Relaxed structures: amorphous Fe67Si20B7Hf6

A learned potential made each cell by melting and quenching, and DFT then relaxed it at 0 K.

A cell of the glass, with its volume free (B6Fe66Hf6Si20), relaxed in r2SCAN:
98
Lattice="10.5483 0 0 0 10.5483 0 0 0 10.5483" pbc="T T T"
Fe 4.102 0.479 0.01
Hf 9.323 8.876 0.072
Fe 6.537 1.937 0.215
B 1.717 5.922 0.173
Fe 10.119 5.829 0.345
Fe 1.384 10.34 0.32
Hf 3.937 3.615 0.559
Fe 6.836 9.76 0.6
Fe 3.118 8.684 0.764
Fe 5.311 7.498 0.879
Fe 1.985 2.017 1.016
Si 8.166 4.291 1.272
Hf 8.837 1.248 1.377
Fe 10.419 3.447 1.361
Fe 7.707 6.823 1.359
Fe 5.857 5.152 1.543
Fe 3.486 6.201 1.557
Fe 1.006 7.249 1.751
Fe 4.519 1.591 2.026
Fe 1.69 4.793 1.968
Fe 4.822 9.718 2.026
B 6.495 0.704 2.214
B 9.523 7.692 2.219
B 6.609 8.391 2.222
Fe 0.308 9.582 2.374
Fe 2.607 0.244 2.546
Fe 6.608 2.809 2.497
Fe 8.421 9.478 2.603
Fe 9.607 5.645 2.7
Si 0.558 1.686 2.857
Fe 2.776 8.171 3.118
Si 2.775 2.875 3.183
Fe 8.979 3.217 3.35
Fe 4.741 4.193 3.331
Fe 5.29 7.082 3.258
Fe 7.186 5.156 3.527
Fe 7.867 7.421 3.809
Fe 6.289 9.646 3.792
Fe 7.726 1.087 3.996
Fe 0.717 3.831 3.982
Si 0.901 6.162 3.959
Fe 3.11 5.718 4.11
Fe 10.186 8.103 4.168
Fe 10.041 0.422 4.42
Hf 4.786 1.515 4.496
Si 1.581 9.807 4.49
Fe 4.059 9.432 4.785
Si 7.052 3.2 4.906
B 4.116 7.351 5.046
Fe 9.194 5.327 5.091
Si 8.271 9.518 5.102
Fe 1.535 1.85 5.159
Fe 5.338 5.53 5.281
Fe 2.079 7.699 5.357
Fe 3.267 3.717 5.52
B 7.298 6.123 5.535
Fe 6.096 7.923 5.521
Fe 9.657 2.927 5.648
Fe 1.206 4.845 6.125
Fe 6.116 10.433 6.066
Si 0.057 6.831 6.274
Fe 0.025 9.225 6.255
Fe 7.886 1.419 6.431
Fe 8.423 7.556 6.494
Si 3.183 6.002 6.656
Si 10.265 0.966 6.836
Fe 5.626 2.547 6.803
Fe 2.2 10.284 6.764
Si 3.243 1.896 6.887
Fe 7.523 4.442 6.945
Fe 4.134 8.277 7.054
Si 5.06 4.712 7.423
Si 9.799 4.515 7.45
Fe 8.593 9.871 7.507
Fe 1.019 2.822 7.627
Fe 6.39 6.561 7.558
Fe 1.775 7.857 7.642
Si 6.482 8.839 7.682
Fe 4.432 0.109 7.751
Fe 3.094 3.909 8.237
Si 10.046 7.949 8.29
Si 7.462 2.523 8.476
Fe 0.932 5.755 8.61
Fe 0.486 10.113 8.635
Fe 6.562 0.367 8.799
Si 4.867 2.197 8.997
Fe 8.725 6.133 8.954
Si 2.835 9.468 9.035
Fe 2.497 1.469 9.128
Fe 8.863 0.842 9.272
Hf 3.763 6.529 9.308
Fe 9.243 3.645 9.632
Fe 5.094 8.965 9.559
Hf 6.535 4.726 9.679
Si 6.956 7.496 9.749
Si 0.289 1.824 9.9
Fe 1.432 3.911 10.031
Fe 1.272 7.859 10.004

A cell of the glass, with its volume free (B8Fe68Hf6Si20), relaxed in r2SCAN:
102
Lattice="10.6666 0 0 0 10.6666 0 0 0 10.6666" pbc="T T T"
Hf 4.88 2.078 0.126
Fe 1.651 7.902 0.172
Si 8.52 9.186 0.34
Fe 4.219 9.878 0.258
Fe 9.64 0.786 0.442
Si 1.207 4.026 0.506
Fe 9.494 4.069 0.492
Fe 6.297 8.45 0.485
Fe 1.988 1.681 0.671
Fe 2.169 5.94 1.382
Fe 10.563 9.143 1.449
B 4.139 5.65 1.505
Si 6.05 0.096 1.619
Si 2.21 9.992 1.569
Hf 7.65 2.254 1.671
Fe 3.281 3.615 1.72
Fe 10.322 6.454 1.683
Fe 0.086 2.372 1.823
Fe 5.633 4.175 1.879
Si 7.829 5.185 1.955
Fe 5.861 6.565 1.991
Fe 3.56 7.847 2.083
B 1.343 7.776 2.198
Fe 8.174 7.572 2.295
Fe 8.491 10.299 2.442
Fe 0.352 0.318 2.894
Fe 2.614 1.49 2.929
Fe 6.026 8.795 2.853
Fe 1.175 4.297 2.964
Si 9.479 3.754 3.057
Si 4.985 2.205 3.195
Fe 4.16 10.354 3.156
Fe 10.097 8.312 3.671
Fe 1.393 6.581 3.824
B 7.915 8.954 3.807
Fe 1.963 9.072 3.752
Fe 9.099 1.582 3.909
Fe 9.148 5.815 3.945
Fe 6.68 0.474 4.05
Hf 3.93 5.285 3.961
Si 0.761 2.358 4.248
Hf 7.075 3.717 4.334
Fe 6.462 6.492 4.414
Fe 4.218 7.905 4.354
Fe 3.241 2.859 4.852
B 3.439 9.639 5.016
Si 0.289 10.017 5.029
Si 6.302 8.974 5.143
Fe 2.225 0.682 5.249
Si 1.559 4.694 5.323
Fe 8.445 7.634 5.295
B 0.904 7.945 5.332
Fe 8.599 10.154 5.373
Fe 9.798 3.818 5.489
Fe 4.673 0.429 5.589
Fe 10.503 6.273 5.856
Fe 10.269 1.222 5.986
Si 7.814 1.587 6.025
B 4.687 6.582 5.962
Fe 5.473 2.587 6.073
Si 8.114 5.472 6.245
Fe 2.569 6.801 6.204
Fe 5.819 4.96 6.39
Fe 2.047 9.201 6.438
Fe 1.393 2.742 6.584
Fe 4.463 8.661 6.67
Fe 10.205 8.751 6.737
Fe 3.469 4.479 6.792
Fe 6.573 7.377 6.894
B 8.202 8.803 6.982
Si 3.459 1.984 7.192
Fe 6.589 10.124 7.174
Fe 7.526 3.467 7.449
Si 9.958 2.794 7.62
Fe 1.244 0.609 7.689
Fe 0.9 4.818 7.724
Fe 9.092 6.885 7.868
Fe 0.962 7.296 7.968
Fe 4.43 6.392 8.075
Hf 9.128 0.144 8.309
Fe 4.674 0.207 8.269
B 0.629 9.399 8.283
Si 6.532 1.611 8.363
Fe 5.145 3.586 8.388
Fe 9.088 4.691 8.742
Fe 6.747 5.841 8.691
Hf 2.911 8.811 8.788
Si 5.525 8.478 8.867
Fe 7.781 8.484 8.95
Fe 2.697 3.469 9.222
Si 2.825 0.912 9.413
Si 2.491 5.986 9.383
Fe 0.381 2.327 9.629
Fe 10.176 8.268 9.642
Si 8.49 2.45 9.694
Fe 6.757 10.571 9.947
Fe 0.172 5.856 9.953
Fe 0.921 10.356 10.167
Fe 4.547 4.817 10.303
Fe 7.016 4.23 10.455
Fe 8.371 6.536 10.556
Fe 4.267 7.21 10.553

A cell of the glass, with its volume free (B6Fe66Hf6Si20), relaxed in r2SCAN:
98
Lattice="10.5585 0 0 0 10.5585 0 0 0 10.5585" pbc="T T T"
Fe 0.332 5.407 0.013
Fe 8.922 6.685 0.175
Fe 4.606 5.479 0.311
Fe 9.271 3.516 0.474
Fe 6.946 4.359 0.522
Fe 0.768 1.061 0.755
Fe 7.689 1.593 0.945
Fe 3.98 7.972 1.187
Fe 1.194 3.355 1.354
Fe 3.745 3.629 1.415
Fe 2.249 5.941 1.438
Fe 6.245 7.046 1.441
Fe 1.798 9.459 1.512
Hf 9.386 9.617 1.486
Fe 6.473 9.997 1.521
Si 0.111 7.105 1.907
Si 4.199 10.303 1.856
Si 8.083 5.695 2.206
Fe 2.759 1.582 2.334
Fe 5.642 1.93 2.365
Fe 9.762 1.927 2.352
Si 7.838 3.234 2.573
Fe 5.851 4.487 2.628
Fe 10.291 4.801 2.561
Si 2.671 7.911 3.03
Si 0.758 0.357 3.153
Si 7.762 0.813 3.214
Si 2.207 4.331 3.231
Fe 4.026 5.935 3.335
Si 7.372 8.698 3.265
Fe 4.963 8.282 3.498
Fe 0.612 8.717 3.581
B 4.202 1.274 3.779
Fe 6.602 6.517 3.816
Fe 0.963 2.515 3.931
Fe 5.705 10.472 3.917
Fe 4.12 3.278 3.956
Fe 1.291 6.35 4.005
Fe 2.967 10.175 4.287
Fe 9.206 9.855 4.44
Fe 7.937 4.542 4.502
Hf 9.282 6.938 4.548
Fe 6.435 2.454 4.59
Fe 9.088 2.4 4.788
Si 0.044 4.448 4.909
Si 5.572 4.683 5.035
Fe 2.707 1.947 5.331
Fe 2.966 7.722 5.319
Fe 7.095 8.311 5.609
Fe 5.012 6.78 5.711
Fe 7.261 0.233 5.787
Si 4.813 1.053 5.822
B 7.216 6.231 5.802
Fe 0.841 8.537 5.83
Hf 2.916 4.873 5.934
Fe 4.971 9.284 5.877
Hf 0.412 0.66 6.053
Fe 0.532 6.149 6.543
Fe 9.032 4.695 6.608
Si 7.612 2.63 6.678
Fe 9.259 8.899 6.716
Fe 1.004 3.31 6.85
Si 2.809 9.878 6.85
Fe 5.074 3.031 7.089
Fe 6.653 4.841 7.183
B 6.286 6.978 7.28
Fe 8.318 6.857 7.557
Fe 8.697 0.516 7.713
Fe 2.368 7.531 7.68
Fe 2.994 1.679 7.773
Fe 4.454 5.816 7.939
Fe 4.656 8.28 7.922
Fe 5.271 0.197 7.997
Fe 9.587 2.725 8.005
Fe 6.987 8.96 7.967
B 10.463 4.718 8.145
Fe 0.779 9.283 8.114
Fe 1.829 5.44 8.604
Si 10.405 6.94 8.645
Fe 0.846 0.998 8.732
Fe 3.462 3.745 8.937
Fe 7.439 2.517 9.085
Si 5.722 4.171 9.173
Fe 8.516 4.877 9.176
Fe 9.357 9.096 9.232
Fe 0.814 3.28 9.446
Fe 6.286 6.634 9.397
Fe 7.327 0.085 9.697
Si 3.446 7.178 9.697
Hf 2.938 9.993 9.684
Si 9.419 1.162 9.975
Fe 5.331 9.129 10.137
B 0.519 9.884 10.2
Hf 5.204 1.643 10.343
Si 2.61 2.064 10.335
Fe 1.135 7.843 10.342
B 2.33 4.474 10.49
Si 7.483 8.449 10.453

A cell of the glass, with its volume free (B8Fe68Hf6Si20), relaxed in r2SCAN:
102
Lattice="10.6452 0 0 0 10.6452 0 0 0 10.6452" pbc="T T T"
Si 4.919 0.146 0.001
Fe 9.134 1.133 0.245
Fe 7.051 10.022 0.26
Fe 6.562 2.095 0.501
Fe 7.366 7.27 0.45
Si 10.626 3.016 0.562
Si 5.006 6.591 0.582
B 1.959 1.566 0.849
Fe 6.835 4.84 0.754
Fe 9.336 9.365 0.815
Fe 9.179 5.266 0.931
Fe 4.049 2.164 1.229
Fe 0.948 5.422 1.232
Fe 5.201 8.815 1.349
Fe 2.908 10.343 1.396
Fe 2.872 6.904 1.455
Fe 1.072 8.751 1.459
Si 3.428 4.589 1.69
Si 9.759 7.267 1.835
Fe 0.311 0.786 1.918
Si 8.142 0.385 2.23
Fe 1.577 3.226 2.151
Fe 7.605 8.574 2.441
Fe 5.459 0.402 2.462
Hf 8.64 3.096 2.488
Fe 5.734 3.51 2.54
Si 7.643 5.874 2.826
Fe 5.295 6.691 2.808
Si 2.666 1.289 3.039
Fe 3.366 8.521 2.967
Si 10.075 9.461 3.11
Fe 10.227 5.278 3.321
Fe 0.823 7.584 3.493
Si 5.647 8.953 3.679
Fe 3.372 3.355 3.88
Hf 2.347 5.698 3.924
Fe 1.534 10.108 3.932
Fe 9.07 7.525 4.125
Fe 10.181 0.943 4.31
Fe 7.473 1.365 4.341
Si 0.8 3.222 4.315
Fe 5.107 1.827 4.432
Fe 8.226 9.802 4.439
Fe 5.048 5.012 4.454
Fe 3.918 10.248 4.579
Fe 6.772 7.229 4.711
B 2.351 8.342 4.7
Si 6.85 3.607 4.791
Fe 8.623 5.405 5.097
B 10.575 6.583 5.118
Fe 9.078 3.019 5.215
Fe 4.323 7.65 5.271
Fe 2.57 1.58 5.446
Fe 10.628 8.882 5.637
Fe 6.264 10.177 5.681
B 0.864 0.286 5.896
Fe 0.149 4.784 5.91
Fe 1.7 7.016 6.105
Fe 4.749 3.306 6.265
Si 3.704 5.616 6.337
Si 8.192 8.239 6.324
Fe 2.469 9.537 6.376
Fe 0.281 2.31 6.458
Fe 2.228 3.753 6.527
B 4.464 9.357 6.519
Hf 9.05 0.46 6.746
Fe 6.757 2.058 6.72
Fe 4.445 0.831 6.775
Hf 6.638 5.594 6.834
Fe 5.985 8.24 7.231
B 0.629 9.997 7.365
Fe 9.803 6.292 7.463
Fe 8.866 3.671 7.596
B 3.392 2.466 7.684
Fe 1.82 1.024 7.753
B 0.449 3.918 7.798
Fe 3.853 7.409 7.886
Fe 9.863 8.679 7.943
Fe 1.705 5.653 8.056
Fe 1.506 8.186 8.141
Fe 4.18 4.461 8.242
Fe 6.408 10.421 8.292
Fe 3.875 9.838 8.47
Fe 7.761 7.828 8.687
Fe 6.588 3.766 8.818
Si 7.779 1.702 8.898
Fe 10.364 2.137 8.893
Fe 4.997 1.975 8.959
Fe 5.796 6.111 9.21
Si 8.173 5.559 9.307
Si 8.682 10.047 9.282
Fe 10.497 4.827 9.519
Si 5.603 8.487 9.597
Fe 2.967 0.925 9.773
Hf 2.258 3.379 9.764
Fe 3.249 5.848 9.909
Hf 0.768 10.248 9.888
Fe 9.798 7.357 10.054
Si 1.374 7.142 10.226
Fe 8.541 3.396 10.256
Fe 3.261 8.618 10.417
Si 4.913 3.935 10.464
